Relaxed crystal structures

Sc2IrH2 (I4/mmm), relaxed in r2SCAN:
{"group": "I4/mmm", "cell": {"a": 3.186, "c": 11.79}, "sites": [["Sc", "4e", 0, 0, 0.3593], ["Ir", "2a", 0, 0, 0], ["H", "4d", 0, 0.5, 0.25]]}

KIr2As2 (I4/mmm), relaxed in r2SCAN:
{"group": "I4/mmm", "cell": {"a": 4.023, "c": 13.385}, "sites": [["K", "2a", 0, 0, 0], ["Ir", "4d", 0, 0.5, 0.25], ["As", "4e", 0, 0, 0.3536]]}

YIr2Si2 (I4/mmm), relaxed in r2SCAN:
{"group": "I4/mmm", "cell": {"a": 4.061, "c": 9.935}, "sites": [["Y", "2a", 0, 0, 0], ["Ir", "4d", 0, 0.5, 0.25], ["Si", "4e", 0, 0, 0.3778]]}

Lu2IrH2 (I4/mmm), relaxed in r2SCAN:
{"group": "I4/mmm", "cell": {"a": 3.315, "c": 12.409}, "sites": [["Lu", "4e", 0, 0, 0.3619], ["Ir", "2a", 0, 0, 0], ["H", "4d", 0, 0.5, 0.25]]}

Y2IrH2 (I4/mmm), relaxed in r2SCAN:
{"group": "I4/mmm", "cell": {"a": 3.445, "c": 12.588}, "sites": [["Y", "4e", 0, 0, 0.3637], ["Ir", "2a", 0, 0, 0], ["H", "4d", 0, 0.5, 0.25]]}

CaIr2Si2 (I4/mmm), relaxed in r2SCAN:
{"group": "I4/mmm", "cell": {"a": 4.089, "c": 9.966}, "sites": [["Ca", "2a", 0, 0, 0], ["Ir", "4d", 0, 0.5, 0.25], ["Si", "4e", 0, 0, 0.3739]]}

NaIr2Si2 (I4/mmm), relaxed in PBEsol:
{"group": "I4/mmm", "cell": {"a": 4.059, "c": 9.792}, "sites": [["Na", "2a", 0, 0, 0], ["Ir", "4d", 0, 0.5, 0.25], ["Si", "4e", 0, 0, 0.375]]}

SrIr2Si2 (I4/mmm), relaxed in r2SCAN:
{"group": "I4/mmm", "cell": {"a": 4.129, "c": 10.469}, "sites": [["Sr", "2a", 0, 0, 0], ["Ir", "4d", 0, 0.5, 0.25], ["Si", "4e", 0, 0, 0.3661]]}

YIr2Be2 (I4/mmm), relaxed in r2SCAN:
{"group": "I4/mmm", "cell": {"a": 3.949, "c": 9.58}, "sites": [["Y", "2a", 0, 0, 0], ["Be", "4d", 0, 0.5, 0.25], ["Ir", "4e", 0, 0, 0.3666]]}

Mg2IrH2 (I4/mmm), relaxed in r2SCAN:
{"group": "I4/mmm", "cell": {"a": 4.477, "c": 6.364}, "sites": [["Mg", "4d", 0, 0.5, 0.25], ["Ir", "2a", 0, 0, 0], ["H", "4e", 0, 0, 0.2609]]}

BaIr2B2 (I4/mmm), relaxed in r2SCAN:
{"group": "I4/mmm", "cell": {"a": 3.937, "c": 11.468}, "sites": [["Ba", "2a", 0, 0, 0], ["Ir", "4d", 0, 0.5, 0.25], ["B", "4e", 0, 0, 0.3173]]}

Hf2IrH2 (I4/mmm), relaxed in r2SCAN:
{"group": "I4/mmm", "cell": {"a": 3.16, "c": 12.254}, "sites": [["Hf", "4e", 0, 0, 0.3607], ["Ir", "2a", 0, 0, 0], ["H", "4d", 0, 0.5, 0.25]]}

LaIr2B2 (I4/mmm), relaxed in PBEsol:
{"group": "I4/mmm", "cell": {"a": 3.865, "c": 10.159}, "sites": [["La", "2a", 0, 0, 0], ["Ir", "4d", 0, 0.5, 0.25], ["B", "4e", 0, 0, 0.3412]]}

CaIr2Ge2 (I4/mmm), relaxed in r2SCAN:
{"group": "I4/mmm", "cell": {"a": 4.16, "c": 10.357}, "sites": [["Ca", "2a", 0, 0, 0], ["Ir", "4d", 0, 0.5, 0.25], ["Ge", "4e", 0, 0, 0.375]]}

BaIr2Si2 (I4/mmm), relaxed in PBEsol:
{"group": "I4/mmm", "cell": {"a": 4.105, "c": 11.612}, "sites": [["Ba", "2a", 0, 0, 0], ["Ir", "4d", 0, 0.5, 0.25], ["Si", "4e", 0, 0, 0.3529]]}

BaIr2Ge2 (I4/mmm), relaxed in PBEsol:
{"group": "I4/mmm", "cell": {"a": 4.177, "c": 11.705}, "sites": [["Ba", "2a", 0, 0, 0], ["Ir", "4d", 0, 0.5, 0.25], ["Ge", "4e", 0, 0, 0.3594]]}

RaIr2Si2 (I4/mmm), relaxed in PBEsol:
{"group": "I4/mmm", "cell": {"a": 4.105, "c": 12.313}, "sites": [["Ra", "2a", 0, 0, 0], ["Ir", "4d", 0, 0.5, 0.25], ["Si", "4e", 0, 0, 0.3464]]}
